Relaxed structures from a DFT study of the reaction Ge-H* + Hf(NEtMe)4 → Ge-Hf(NEtMe)3* + HNEtMe (ligand exchange on a hydrogen-ended surface) on Ge(100)-(2×1), with one H on each dimer atom

They can include metastable forms and reference structures, such as a clean host or a free molecule. Learned potentials proposed many of the starting structures, and made any amorphous part.

A slab (Ge56H24), relaxed in r2SCAN+rVV10 with the first 32 atoms held:
80
Lattice="11.3135 0 0 0 11.3135 0 0 0 30" pbc="T T F"
H 3.677 0.849 6.007
H 9.331 0.846 6
H 4.808 1.98 6.007
H 10.467 1.982 6
H 0.846 3.674 6
H 6.505 3.677 6.007
H 1.982 4.811 6
H 7.637 4.808 6.007
H 3.674 6.503 6
H 9.334 6.505 6.007
H 4.811 7.639 6
H 10.465 7.637 6.007
H 0.849 9.334 6.007
H 6.503 9.331 6
H 1.98 10.465 6.007
H 7.639 10.467 6
Ge 2.828 0 6.937
Ge 8.485 0 6.937
Ge 0 2.828 6.937
Ge 5.657 2.828 6.937
Ge 2.828 5.657 6.937
Ge 8.485 5.657 6.937
Ge 0 8.485 6.937
Ge 5.657 8.485 6.937
Ge 1.414 1.414 8.352
Ge 7.071 1.414 8.352
Ge 4.243 4.243 8.352
Ge 9.899 4.243 8.352
Ge 1.414 7.071 8.352
Ge 7.071 7.071 8.352
Ge 4.243 9.899 8.352
Ge 9.899 9.899 8.352
Ge 11.291 0.022 9.758
Ge 8.507 2.806 9.758
Ge 2.806 2.851 9.758
Ge 0.022 5.635 9.758
Ge 5.634 5.679 9.758
Ge 2.85 8.463 9.758
Ge 8.463 8.507 9.758
Ge 5.679 11.291 9.758
Ge 4.242 1.414 11.083
Ge 7.071 4.242 11.083
Ge 9.899 7.071 11.083
Ge 1.414 9.899 11.083
Ge 9.899 1.414 11.254
Ge 1.414 4.243 11.253
Ge 4.242 7.071 11.254
Ge 7.071 9.899 11.254
Ge 2.828 0 12.444
Ge 5.657 2.828 12.444
Ge 8.485 5.657 12.443
Ge 0 8.485 12.444
Ge 8.485 0 12.713
Ge 0 2.828 12.713
Ge 2.828 5.657 12.713
Ge 5.657 8.485 12.713
Ge 1.497 1.331 14.001
Ge 6.988 1.497 14.001
Ge 4.326 4.159 14.001
Ge 9.816 4.326 14.001
Ge 7.154 6.988 14.001
Ge 1.331 7.154 14.002
Ge 9.982 9.816 14.001
Ge 4.159 9.982 14.002
Ge 5.125 0.531 15.26
Ge 3.36 2.297 15.26
Ge 7.953 3.36 15.26
Ge 6.188 5.125 15.26
Ge 10.782 6.188 15.26
Ge 9.016 7.953 15.26
Ge 2.296 9.017 15.261
Ge 0.531 10.782 15.26
H 5.502 0.154 16.703
H 2.982 2.673 16.703
H 8.332 2.982 16.702
H 5.811 5.502 16.703
H 11.159 5.811 16.703
H 8.639 8.331 16.703
H 2.674 8.639 16.703
H 0.153 11.16 16.703

A slab (C12Ge56H56HfN4), relaxed in r2SCAN+rVV10 with the first 32 atoms held:
129
Lattice="11.3135 0 0 0 11.3135 0 0 0 30" pbc="T T F"
H 3.677 0.849 6.007
H 9.331 0.846 6
H 4.808 1.98 6.007
H 10.467 1.982 6
H 0.846 3.674 6
H 6.505 3.677 6.007
H 1.982 4.811 6
H 7.637 4.808 6.007
H 3.674 6.503 6
H 9.334 6.505 6.007
H 4.811 7.639 6
H 10.465 7.637 6.007
H 0.849 9.334 6.007
H 6.503 9.331 6
H 1.98 10.465 6.007
H 7.639 10.467 6
Ge 2.828 0 6.937
Ge 8.485 0 6.937
Ge 0 2.828 6.937
Ge 5.657 2.828 6.937
Ge 2.828 5.657 6.937
Ge 8.485 5.657 6.937
Ge 0 8.485 6.937
Ge 5.657 8.485 6.937
Ge 1.414 1.414 8.352
Ge 7.071 1.414 8.352
Ge 4.243 4.243 8.352
Ge 9.899 4.243 8.352
Ge 1.414 7.071 8.352
Ge 7.071 7.071 8.352
Ge 4.243 9.899 8.352
Ge 9.899 9.899 8.352
Ge 11.291 0.022 9.756
Ge 2.809 2.848 9.759
Ge 8.507 2.807 9.758
Ge 0.02 5.636 9.759
Ge 5.634 5.679 9.756
Ge 2.852 8.462 9.758
Ge 8.46 8.509 9.757
Ge 5.679 11.29 9.759
Ge 4.246 1.411 11.088
Ge 7.069 4.245 11.082
Ge 9.894 7.073 11.082
Ge 1.414 9.9 11.08
Ge 9.899 1.412 11.252
Ge 1.416 4.243 11.25
Ge 4.246 7.071 11.254
Ge 7.068 9.898 11.258
Ge 5.662 2.829 12.447
Ge 8.476 5.663 12.446
Ge 11.309 8.49 12.438
Ge 2.829 11.308 12.446
Ge 0.002 2.829 12.706
Ge 2.833 5.655 12.71
Ge 5.656 8.481 12.723
Ge 8.486 11.312 12.714
Ge 1.499 1.335 13.996
Ge 6.996 1.497 14.005
Ge 4.328 4.159 14.004
Ge 9.816 4.326 13.987
Ge 7.155 6.991 14.022
Ge 1.329 7.154 13.984
Ge 9.978 9.815 14.003
Ge 4.154 9.974 14.012
Ge 5.127 0.53 15.25
Ge 10.787 6.183 15.243
Ge 3.362 2.295 15.261
Ge 7.967 3.361 15.262
Ge 6.194 5.114 15.268
Ge 9.024 7.956 15.274
Ge 2.273 9.014 15.258
Ge 0.527 10.791 15.252
H 5.512 0.139 16.68
H 2.987 2.668 16.708
H 8.362 3.011 16.706
H 5.812 5.454 16.721
H 11.191 5.765 16.667
H 8.674 8.361 16.717
H 2.591 8.621 16.709
H 0.177 11.18 16.698
H 8.628 0.334 17.047
H 5.191 7.599 17.291
H 6.428 8.851 17.27
H 4.724 9.312 17.305
C 5.451 8.585 17.699
H 10.97 8.829 17.945
H 6.743 1.46 17.966
H 9.203 6.353 18.013
C 8.883 0.088 18.093
H 9.531 10.523 18.07
H 9.472 0.932 18.485
H 3.43 6.8 18.503
H 0.023 7.189 18.485
H 7.542 6.397 18.613
C 11.18 8.214 18.824
H 4.921 0.057 18.906
C 8.581 6.599 18.886
N 7.698 11.149 18.886
C 6.861 1.019 18.97
N 5.504 8.608 19.149
N 8.723 7.973 19.308
H 0.802 8.562 19.268
H 3.488 9.123 19.415
C 5.482 0.742 19.546
H 4.914 1.67 19.632
H 7.366 1.796 19.571
C 3.656 6.98 19.556
H 8.861 5.895 19.687
C 10.04 8.296 19.838
C 4.221 8.381 19.78
Hf 7.288 9.348 19.781
H 4.371 6.222 19.884
H 2.728 6.846 20.117
H 10.008 9.318 20.248
H 5.536 0.298 20.545
H 10.28 7.639 20.693
H 4.334 8.561 20.854
H 6.226 7.129 21.469
H 7.57 0.417 21.69
H 7.969 6.962 21.718
N 7.244 9.653 21.806
C 7.028 7.217 22.21
C 7.413 10.949 22.436
C 7.086 8.613 22.806
H 6.839 6.475 22.987
H 6.536 11.227 23.04
H 8.283 10.956 23.109
H 6.169 8.8 23.392
H 7.916 8.66 23.53

A slab (C12Ge56H56HfN4), relaxed in r2SCAN+rVV10 with the first 32 atoms held:
129
Lattice="11.3135 0 0 0 11.3135 0 0 0 30" pbc="T T F"
H 3.677 0.849 6.007
H 9.331 0.846 6
H 4.808 1.98 6.007
H 10.467 1.982 6
H 0.846 3.674 6
H 6.505 3.677 6.007
H 1.982 4.811 6
H 7.637 4.808 6.007
H 3.674 6.503 6
H 9.334 6.505 6.007
H 4.811 7.639 6
H 10.465 7.637 6.007
H 0.849 9.334 6.007
H 6.503 9.331 6
H 1.98 10.465 6.007
H 7.639 10.467 6
Ge 2.828 0 6.937
Ge 8.485 0 6.937
Ge 0 2.828 6.937
Ge 5.657 2.828 6.937
Ge 2.828 5.657 6.937
Ge 8.485 5.657 6.937
Ge 0 8.485 6.937
Ge 5.657 8.485 6.937
Ge 1.414 1.414 8.352
Ge 7.071 1.414 8.352
Ge 4.243 4.243 8.352
Ge 9.899 4.243 8.352
Ge 1.414 7.071 8.352
Ge 7.071 7.071 8.352
Ge 4.243 9.899 8.352
Ge 9.899 9.899 8.352
Ge 11.288 0.023 9.756
Ge 8.506 2.808 9.759
Ge 2.809 2.851 9.758
Ge 0.02 5.635 9.758
Ge 5.635 5.675 9.758
Ge 2.853 8.461 9.756
Ge 8.464 8.51 9.758
Ge 5.679 11.291 9.758
Ge 4.246 1.415 11.085
Ge 7.067 4.24 11.089
Ge 9.898 7.074 11.084
Ge 1.412 9.898 11.074
Ge 9.897 1.416 11.254
Ge 1.413 4.241 11.252
Ge 4.245 7.068 11.252
Ge 7.074 9.903 11.255
Ge 2.816 0.005 12.433
Ge 8.473 5.669 12.444
Ge 0.009 8.483 12.44
Ge 5.666 2.816 12.459
Ge 8.487 0.004 12.721
Ge 11.31 2.828 12.713
Ge 2.829 5.652 12.709
Ge 5.66 8.483 12.708
Ge 1.49 1.327 14.006
Ge 6.996 1.491 14.038
Ge 4.322 4.153 13.997
Ge 9.81 4.335 13.984
Ge 7.153 7.001 14.021
Ge 1.336 7.147 14.003
Ge 9.99 9.815 13.99
Ge 4.152 9.98 13.971
Ge 10.774 6.19 15.247
Ge 2.308 9.014 15.249
Ge 5.106 0.51 15.253
Ge 3.355 2.292 15.261
Ge 7.96 3.384 15.269
Ge 6.172 5.13 15.261
Ge 9.028 7.973 15.265
Ge 0.534 10.768 15.262
H 5.423 0.071 16.692
H 2.979 2.666 16.706
H 8.379 3.063 16.713
H 5.761 5.486 16.701
H 11.139 5.783 16.683
H 8.73 8.381 16.721
H 2.718 8.653 16.689
H 0.158 11.122 16.709
H 8.875 0.627 17.176
H 8.205 6.111 17.445
H 6.519 7.977 17.488
H 7.72 10.657 17.497
H 6.703 1.601 17.88
C 8.305 0.133 17.983
H 1.789 6.697 18.012
H 11.179 8.222 18.113
H 10.825 0.851 18.504
C 8.329 6.267 18.532
C 7.354 1.141 18.625
C 6.688 8.068 18.576
H 9.364 6.025 18.782
H 1.274 8.993 18.833
H 6.613 9.146 18.794
N 8.033 7.625 18.911
N 9.226 10.84 18.927
H 7.686 5.528 19.031
C 1.279 6.843 18.967
H 4.594 7.752 19.009
C 0.542 8.179 18.984
H 7.901 1.946 19.121
H 0.584 6.014 19.118
H 5.561 6.285 19.123
C 5.563 7.357 19.323
C 10.268 0.444 19.361
H 6.726 0.648 19.372
H 2.035 6.801 19.753
H 9.877 1.298 19.931
Hf 9.163 9.033 19.875
H 10.987 11.242 20.005
N 11.075 8.417 20.19
H 5.664 7.506 20.401
H 1.399 9.169 21.297
H 7.782 6.702 21.41
C 0.557 8.464 21.397
H 8.433 0.19 21.506
H 0.984 7.489 21.667
N 8.403 9.412 21.734
H 9.415 6.881 22.066
H 11.254 8.798 22.234
C 8.148 10.748 22.24
C 8.35 6.991 22.296
H 7.083 10.897 22.474
C 8.026 8.414 22.72
H 6.949 8.492 22.949
H 8.108 6.291 23.096
H 8.711 10.942 23.165
H 8.547 8.633 23.667

A slab (C12Ge56H56HfN4), relaxed in r2SCAN+rVV10 with the first 32 atoms held:
129
Lattice="11.3135 0 0 0 11.3135 0 0 0 30" pbc="T T F"
H 3.677 0.849 6.007
H 9.331 0.846 6
H 4.808 1.98 6.007
H 10.467 1.982 6
H 0.846 3.674 6
H 6.505 3.677 6.007
H 1.982 4.811 6
H 7.637 4.808 6.007
H 3.674 6.503 6
H 9.334 6.505 6.007
H 4.811 7.639 6
H 10.465 7.637 6.007
H 0.849 9.334 6.007
H 6.503 9.331 6
H 1.98 10.465 6.007
H 7.639 10.467 6
Ge 2.828 0 6.937
Ge 8.485 0 6.937
Ge 0 2.828 6.937
Ge 5.657 2.828 6.937
Ge 2.828 5.657 6.937
Ge 8.485 5.657 6.937
Ge 0 8.485 6.937
Ge 5.657 8.485 6.937
Ge 1.414 1.414 8.352
Ge 7.071 1.414 8.352
Ge 4.243 4.243 8.352
Ge 9.899 4.243 8.352
Ge 1.414 7.071 8.352
Ge 7.071 7.071 8.352
Ge 4.243 9.899 8.352
Ge 9.899 9.899 8.352
Ge 11.293 0.021 9.758
Ge 2.807 2.849 9.758
Ge 8.508 2.803 9.755
Ge 0.023 5.636 9.758
Ge 5.633 5.682 9.757
Ge 2.848 8.465 9.758
Ge 8.463 8.506 9.758
Ge 5.68 11.291 9.759
Ge 4.242 1.412 11.084
Ge 7.071 4.242 11.073
Ge 9.901 7.073 11.085
Ge 1.415 9.9 11.089
Ge 9.899 1.41 11.251
Ge 1.418 4.245 11.253
Ge 4.241 7.076 11.254
Ge 7.068 9.895 11.256
Ge 5.654 2.836 12.437
Ge 8.486 5.65 12.434
Ge 11.309 8.491 12.452
Ge 2.836 11.307 12.453
Ge 0.002 2.826 12.704
Ge 2.829 5.663 12.715
Ge 5.653 8.485 12.722
Ge 8.485 11.308 12.712
Ge 1.495 1.332 13.994
Ge 6.988 1.499 13.983
Ge 4.33 4.169 14.003
Ge 9.823 4.321 13.99
Ge 7.156 6.978 13.989
Ge 1.329 7.158 14.005
Ge 9.972 9.814 14.02
Ge 4.162 9.982 14.029
Ge 7.966 3.346 15.244
Ge 5.126 0.559 15.256
Ge 3.352 2.31 15.251
Ge 6.207 5.115 15.259
Ge 10.777 6.184 15.254
Ge 8.999 7.939 15.262
Ge 2.286 9.018 15.276
Ge 0.528 10.792 15.266
H 5.564 8.393 16.552
H 5.517 0.252 16.709
H 2.978 2.682 16.698
H 8.346 2.948 16.682
H 5.868 5.481 16.711
H 11.165 5.788 16.69
H 8.576 8.262 16.706
H 2.641 8.635 16.723
H 0.172 11.195 16.709
H 6.65 9.485 17.422
C 5.768 8.85 17.539
H 10.687 8.815 17.524
H 9 10.618 17.688
H 4.416 6.689 17.752
H 4.911 9.503 17.766
H 8.397 5.877 17.96
H 10.504 7.402 18.555
N 5.965 7.849 18.562
C 10.493 8.497 18.565
H 7.914 4.355 18.714
C 4.76 7.06 18.733
H 9.612 4.877 18.75
C 8.575 5.229 18.831
C 8.938 10.352 18.757
H 1.281 8.638 19.033
N 9.17 8.936 18.97
H 3.942 7.708 19.098
H 7.938 10.636 19.106
H 5.669 5.175 19.287
H 9.651 10.99 19.296
C 0.329 8.992 19.439
H 0.375 10.082 19.473
C 4.932 5.882 19.675
H 3.984 5.356 19.798
Hf 7.634 7.836 19.763
N 8.305 5.947 20.063
H 0.232 8.619 20.459
H 5.264 6.201 20.668
H 10.086 3.89 20.792
H 4.974 8.63 20.99
H 7.633 4.271 21.128
C 8.339 5.111 21.246
C 9.722 4.554 21.576
N 7.004 8.598 21.557
H 10.443 5.366 21.693
H 9.656 9.445 21.673
C 5.605 8.855 21.851
H 7.977 5.705 22.091
H 9.542 7.738 22.114
H 5.439 9.91 22.117
C 9.312 8.756 22.446
H 9.691 3.983 22.506
H 5.251 8.25 22.7
C 7.827 8.93 22.706
H 7.635 9.97 23.017
H 9.886 8.945 23.354
H 7.527 8.304 23.564

A slab (C12Ge56H56HfN4), relaxed in r2SCAN+rVV10 with the first 32 atoms held:
129
Lattice="11.3135 0 0 0 11.3135 0 0 0 30" pbc="T T F"
H 3.677 0.848 6.007
H 9.331 0.846 6
H 4.808 1.98 6.007
H 10.467 1.982 6
H 0.846 3.674 6
H 6.505 3.677 6.007
H 1.982 4.811 6
H 7.637 4.808 6.007
H 3.674 6.503 6
H 9.334 6.505 6.007
H 4.811 7.639 6
H 10.465 7.637 6.007
H 0.848 9.334 6.007
H 6.503 9.331 6
H 1.98 10.465 6.007
H 7.639 10.467 6
Ge 2.828 0 6.937
Ge 8.485 0 6.937
Ge 0 2.828 6.937
Ge 5.657 2.828 6.937
Ge 2.828 5.657 6.937
Ge 8.485 5.657 6.937
Ge 0 8.485 6.937
Ge 5.657 8.485 6.937
Ge 1.414 1.414 8.352
Ge 7.071 1.414 8.352
Ge 4.243 4.243 8.352
Ge 9.899 4.243 8.352
Ge 1.414 7.071 8.352
Ge 7.071 7.071 8.352
Ge 4.243 9.899 8.352
Ge 9.899 9.899 8.352
Ge 11.292 0.021 9.759
Ge 8.506 2.806 9.758
Ge 2.806 2.85 9.755
Ge 0.02 5.639 9.758
Ge 5.635 5.681 9.759
Ge 2.849 8.463 9.76
Ge 8.461 8.506 9.758
Ge 5.683 11.287 9.756
Ge 4.245 1.411 11.073
Ge 7.073 4.245 11.083
Ge 9.896 7.074 11.087
Ge 1.412 9.896 11.088
Ge 1.416 4.248 11.248
Ge 9.896 1.41 11.252
Ge 4.245 7.076 11.257
Ge 7.069 9.891 11.257
Ge 5.651 2.831 12.432
Ge 2.844 11.305 12.437
Ge 8.486 5.657 12.451
Ge 11.3 8.492 12.455
Ge 0 2.833 12.698
Ge 2.828 5.663 12.711
Ge 5.66 8.48 12.731
Ge 8.481 11.305 12.713
Ge 1.503 1.338 13.964
Ge 6.98 1.493 13.98
Ge 4.327 4.166 13.994
Ge 9.824 4.321 14.001
Ge 7.158 6.977 14.021
Ge 1.324 7.154 13.998
Ge 9.969 9.818 14.03
Ge 4.161 9.98 14.022
Ge 3.344 2.309 15.241
Ge 7.961 3.336 15.24
Ge 0.54 10.809 15.237
Ge 5.114 0.556 15.256
Ge 6.194 5.102 15.269
Ge 10.791 6.178 15.272
Ge 9.019 7.936 15.29
Ge 2.274 9.022 15.255
H 5.186 7.87 16.49
H 5.492 0.232 16.71
H 2.953 2.679 16.683
H 8.36 2.911 16.661
H 5.818 5.457 16.716
H 11.187 5.804 16.712
H 8.633 8.272 16.746
H 2.596 8.64 16.707
H 0.233 11.25 16.675
H 6.455 9.03 16.923
C 5.558 8.528 17.296
H 4.793 9.303 17.448
H 9.736 10.348 17.545
H 7.943 5.419 17.768
H 7.488 11.202 17.979
H 4.219 6.491 18.193
H 10.532 8.06 18.313
H 9.421 4.705 18.401
H 0.487 9.297 18.373
N 5.852 7.776 18.493
C 9.804 10.077 18.613
H 7.53 3.142 18.745
C 8.443 5.118 18.695
C 10.843 8.989 18.798
C 4.688 7.065 19.01
H 3.258 8.71 18.977
C 7.56 10.806 19.004
N 8.494 9.697 19.088
H 10.137 10.994 19.127
H 6.545 10.497 19.294
C 7.612 4.031 19.375
N 8.638 6.297 19.519
H 6.602 4.399 19.574
Hf 7.525 7.999 19.647
H 7.848 0.326 19.663
H 5.025 6.323 19.744
C 3.644 7.962 19.671
H 10.999 8.777 19.858
H 2.795 7.371 20.024
H 10.66 5.959 20.052
H 8.055 3.726 20.325
C 9.677 6.121 20.518
H 4.086 8.481 20.525
H 9.483 5.273 21.191
H 9.761 7.012 21.15
H 6.535 6.115 21.609
N 6.907 8.161 21.585
H 6.979 10.25 21.739
C 6.454 6.972 22.29
C 6.734 9.379 22.35
H 5.383 7.068 22.541
H 5.695 9.494 22.696
H 7.379 9.42 23.238
H 8.3 6.555 23.34
C 7.235 6.647 23.561
H 6.889 5.705 23.99
H 7.11 7.42 24.32

A slab (C9Ge56H47HfN3), relaxed in r2SCAN+rVV10 with the first 32 atoms held:
116
Lattice="11.3135 0 0 0 11.3135 0 0 0 30" pbc="T T F"
H 3.677 0.849 6.007
H 9.331 0.846 6
H 4.808 1.98 6.007
H 10.467 1.982 6
H 0.846 3.674 6
H 6.505 3.677 6.007
H 1.982 4.811 6
H 7.637 4.808 6.007
H 3.674 6.503 6
H 9.334 6.505 6.007
H 4.811 7.639 6
H 10.465 7.637 6.007
H 0.849 9.334 6.007
H 6.503 9.331 6
H 1.98 10.465 6.007
H 7.639 10.467 6
Ge 2.828 0 6.937
Ge 8.485 0 6.937
Ge 0 2.828 6.937
Ge 5.657 2.828 6.937
Ge 2.828 5.657 6.937
Ge 8.485 5.657 6.937
Ge 0 8.485 6.937
Ge 5.657 8.485 6.937
Ge 1.414 1.414 8.352
Ge 7.071 1.414 8.352
Ge 4.243 4.243 8.352
Ge 9.899 4.243 8.352
Ge 1.414 7.071 8.352
Ge 7.071 7.071 8.352
Ge 4.243 9.899 8.352
Ge 9.899 9.899 8.352
Ge 11.293 0.023 9.759
Ge 2.807 2.849 9.755
Ge 8.507 2.809 9.761
Ge 0.019 5.637 9.755
Ge 5.632 5.682 9.758
Ge 2.851 8.464 9.762
Ge 8.462 8.507 9.756
Ge 5.683 11.284 9.755
Ge 4.242 1.405 11.073
Ge 7.073 4.254 11.085
Ge 9.898 7.074 11.081
Ge 1.41 9.898 11.09
Ge 1.414 4.245 11.245
Ge 9.9 1.412 11.256
Ge 4.246 7.075 11.261
Ge 7.069 9.893 11.256
Ge 5.658 2.822 12.423
Ge 2.831 11.311 12.445
Ge 8.48 5.677 12.453
Ge 11.302 8.486 12.45
Ge 0.004 2.837 12.707
Ge 2.818 5.661 12.708
Ge 5.671 8.473 12.732
Ge 8.498 11.293 12.711
Ge 1.494 1.333 13.996
Ge 7 1.489 13.971
Ge 4.321 4.152 13.972
Ge 9.828 4.35 13.988
Ge 1.312 7.149 14.005
Ge 9.942 9.766 14.026
Ge 4.164 9.975 14.006
Ge 7.203 7.025 14.051
Ge 5.136 0.541 15.234
Ge 3.363 2.299 15.249
Ge 7.966 3.357 15.213
Ge 6.196 5.105 15.208
Ge 2.279 9.021 15.248
Ge 0.508 10.779 15.23
Ge 10.736 6.232 15.272
Ge 8.958 8.03 15.489
H 5.549 0.193 16.675
H 3.003 2.678 16.7
H 8.338 3.009 16.667
H 5.799 5.343 16.677
H 11.211 5.744 16.657
H 2.626 8.654 16.707
H 0.18 11.152 16.688
H 5.094 8.314 16.891
H 7.888 0.005 17.449
H 9.455 0.788 17.372
H 6.401 7.259 17.384
C 5.643 7.961 17.78
C 8.753 0.306 18.069
H 4.25 6.354 18.131
Hf 8.302 8.795 18.105
H 4.626 10.304 18.341
N 6.339 9.077 18.414
H 10.804 7.727 18.477
H 7.654 2.079 18.645
H 7.366 5.035 18.629
N 9.357 10.415 18.638
C 4.689 7.188 18.681
H 10.59 6.035 18.87
H 11.252 11.284 18.946
H 3.871 7.827 19.018
C 5.46 10.056 19.012
C 8.286 1.32 19.108
H 8.933 4.504 19.239
C 10.332 7.047 19.2
N 8.895 7.264 19.249
H 6.005 10.976 19.22
C 7.987 4.966 19.526
C 10.506 10.677 19.476
H 9.132 1.833 19.567
H 5.202 6.792 19.559
H 10.98 9.74 19.768
H 7.718 0.83 19.902
H 5.03 9.699 19.956
C 8.2 6.347 20.136
H 7.492 4.3 20.236
H 10.8 7.224 20.178
H 7.234 6.787 20.394
H 10.235 11.211 20.394
H 8.763 6.254 21.077

A slab (C9Ge56H47HfN3), relaxed in r2SCAN+rVV10 with the first 32 atoms held:
116
Lattice="11.3135 0 0 0 11.3135 0 0 0 30" pbc="T T F"
H 3.677 0.849 6.007
H 9.331 0.846 6
H 4.808 1.98 6.007
H 10.467 1.982 6
H 0.846 3.674 6
H 6.505 3.677 6.007
H 1.982 4.811 6
H 7.637 4.808 6.007
H 3.674 6.503 6
H 9.334 6.505 6.007
H 4.811 7.639 6
H 10.465 7.637 6.007
H 0.849 9.334 6.007
H 6.503 9.331 6
H 1.98 10.465 6.007
H 7.639 10.467 6
Ge 2.828 0 6.937
Ge 8.485 0 6.937
Ge 0 2.828 6.937
Ge 5.657 2.828 6.937
Ge 2.828 5.657 6.937
Ge 8.485 5.657 6.937
Ge 0 8.485 6.937
Ge 5.657 8.485 6.937
Ge 1.414 1.414 8.352
Ge 7.071 1.414 8.352
Ge 4.243 4.243 8.352
Ge 9.899 4.243 8.352
Ge 1.414 7.071 8.352
Ge 7.071 7.071 8.352
Ge 4.243 9.899 8.352
Ge 9.899 9.899 8.352
Ge 11.291 0.021 9.758
Ge 2.812 2.849 9.756
Ge 8.506 2.806 9.761
Ge 0.023 5.636 9.754
Ge 5.631 5.677 9.759
Ge 2.85 8.463 9.762
Ge 8.461 8.513 9.753
Ge 5.681 11.288 9.757
Ge 4.246 1.411 11.083
Ge 7.067 4.244 11.087
Ge 9.902 7.081 11.071
Ge 1.409 9.897 11.089
Ge 1.423 4.245 11.244
Ge 9.897 1.408 11.256
Ge 4.244 7.071 11.261
Ge 7.069 9.898 11.256
Ge 2.824 0.003 12.443
Ge 8.479 5.683 12.424
Ge 5.663 2.816 12.452
Ge 11.307 8.482 12.453
Ge 0.009 2.833 12.693
Ge 2.824 5.658 12.719
Ge 5.667 8.476 12.723
Ge 8.493 11.294 12.722
Ge 9.83 4.352 13.941
Ge 1.489 1.335 14.001
Ge 7.001 1.479 14.016
Ge 4.329 4.156 14
Ge 7.203 7.022 14.025
Ge 1.312 7.144 14.015
Ge 9.946 9.765 14.025
Ge 4.155 9.975 13.992
Ge 7.996 3.375 15.2
Ge 6.221 5.114 15.219
Ge 2.276 9.029 15.243
Ge 0.503 10.782 15.241
Ge 5.113 0.522 15.259
Ge 3.355 2.298 15.261
Ge 10.724 6.21 15.253
Ge 8.954 8.014 15.465
H 8.438 3.095 16.645
H 11.156 5.702 16.646
H 5.454 0.117 16.708
H 2.987 2.668 16.712
H 5.887 5.385 16.697
H 2.638 8.687 16.7
H 0.17 11.139 16.705
H 6.115 7.676 16.924
H 7.885 10.986 17.022
H 9.249 0.753 17.176
H 4.922 8.934 17.187
H 11.156 8.034 17.512
H 3.994 6.662 17.603
C 5.528 8.178 17.71
C 8.494 0.218 17.772
H 6.994 1.777 17.775
Hf 8.398 8.764 18.117
C 4.603 7.157 18.362
C 7.59 1.213 18.492
H 1.201 7.606 18.527
C 0.173 7.97 18.555
N 6.453 8.839 18.623
N 9.136 10.55 18.646
H 5.174 6.392 18.893
H 10.769 5.994 19.01
H 0.184 8.979 18.967
H 8.174 1.934 19.068
H 3.924 7.637 19.07
H 10.829 0.376 19.181
H 6.908 0.696 19.166
N 9.194 7.341 19.307
H 5.072 10.296 19.289
C 10.616 7.025 19.364
C 10.006 11.125 19.644
C 5.803 9.575 19.685
H 8.564 5.414 19.903
C 8.443 6.467 20.193
H 7.382 6.711 20.163
H 9.472 0.496 20.314
H 6.546 10.123 20.267
H 10.436 10.335 20.261
H 10.948 7.039 20.414
H 5.271 8.912 20.377
H 8.79 6.561 21.232

A slab (C9Ge56H47HfN3), relaxed in r2SCAN+rVV10 with the first 32 atoms held:
116
Lattice="11.3135 0 0 0 11.3135 0 0 0 30" pbc="T T F"
H 3.677 0.849 6.007
H 9.331 0.846 6
H 4.808 1.98 6.007
H 10.467 1.982 6
H 0.846 3.674 6
H 6.505 3.677 6.007
H 1.982 4.811 6
H 7.637 4.808 6.007
H 3.674 6.503 6
H 9.334 6.505 6.007
H 4.811 7.639 6
H 10.465 7.637 6.007
H 0.849 9.334 6.007
H 6.503 9.331 6
H 1.98 10.465 6.007
H 7.639 10.467 6
Ge 2.828 0 6.937
Ge 8.485 0 6.937
Ge 0 2.828 6.937
Ge 5.657 2.828 6.937
Ge 2.828 5.657 6.937
Ge 8.485 5.657 6.937
Ge 0 8.485 6.937
Ge 5.657 8.485 6.937
Ge 1.414 1.414 8.352
Ge 7.071 1.414 8.352
Ge 4.243 4.243 8.352
Ge 9.899 4.243 8.352
Ge 1.414 7.071 8.352
Ge 7.071 7.071 8.352
Ge 4.243 9.899 8.352
Ge 9.899 9.899 8.352
Ge 11.292 0.023 9.758
Ge 2.807 2.849 9.756
Ge 8.507 2.808 9.761
Ge 0.019 5.636 9.755
Ge 5.633 5.68 9.757
Ge 2.852 8.464 9.76
Ge 8.462 8.508 9.756
Ge 5.682 11.287 9.756
Ge 4.243 1.408 11.077
Ge 7.072 4.251 11.085
Ge 9.898 7.073 11.081
Ge 1.412 9.899 11.084
Ge 1.412 4.242 11.245
Ge 9.899 1.412 11.256
Ge 4.248 7.074 11.259
Ge 7.072 9.898 11.256
Ge 5.658 2.824 12.432
Ge 8.48 5.672 12.449
Ge 11.307 8.487 12.444
Ge 2.829 11.311 12.444
Ge 0 2.834 12.708
Ge 2.82 5.658 12.703
Ge 5.673 8.477 12.726
Ge 8.497 11.298 12.718
Ge 1.491 1.33 13.997
Ge 6.997 1.494 13.988
Ge 4.319 4.157 13.979
Ge 9.822 4.344 13.99
Ge 7.202 7.025 14.039
Ge 1.316 7.146 13.994
Ge 9.951 9.767 14.021
Ge 4.164 9.974 14
Ge 5.124 0.54 15.237
Ge 3.357 2.3 15.249
Ge 7.955 3.371 15.23
Ge 6.19 5.122 15.216
Ge 2.285 9.013 15.241
Ge 0.519 10.769 15.234
Ge 10.745 6.224 15.259
Ge 8.969 8.016 15.465
H 11.219 5.742 16.645
H 5.516 0.178 16.681
H 2.994 2.674 16.7
H 8.311 3.043 16.692
H 5.802 5.39 16.683
H 2.629 8.646 16.7
H 0.208 11.12 16.701
H 9.433 0.755 16.94
H 7.975 11.081 16.883
H 5.066 8.576 16.964
H 6.345 7.423 17.285
C 8.688 0.253 17.571
C 5.651 8.126 17.783
H 8.122 1.024 18.113
H 4.203 6.564 18.113
Hf 8.39 8.86 18.064
H 10.893 7.637 18.432
N 6.447 9.152 18.446
H 4.859 10.539 18.542
N 9.303 10.602 18.473
C 4.72 7.333 18.69
H 10.927 0.547 18.838
H 7.298 5.243 18.776
H 10.526 5.976 18.861
H 3.96 7.98 19.132
C 10.384 7.014 19.18
C 5.684 10.153 19.155
N 8.978 7.375 19.278
H 8.809 4.602 19.424
H 6.33 10.992 19.421
C 10.21 11.243 19.401
H 5.272 6.847 19.496
H 0.303 9.627 19.646
C 7.908 5.163 19.679
H 9.645 0.629 20.038
H 10.903 7.159 20.137
H 5.251 9.759 20.083
C 8.24 6.55 20.222
C 10.963 10.249 20.26
H 7.351 4.582 20.419
H 7.314 7.072 20.478
H 10.271 9.593 20.795
H 0.268 10.768 20.993
H 8.817 6.455 21.154
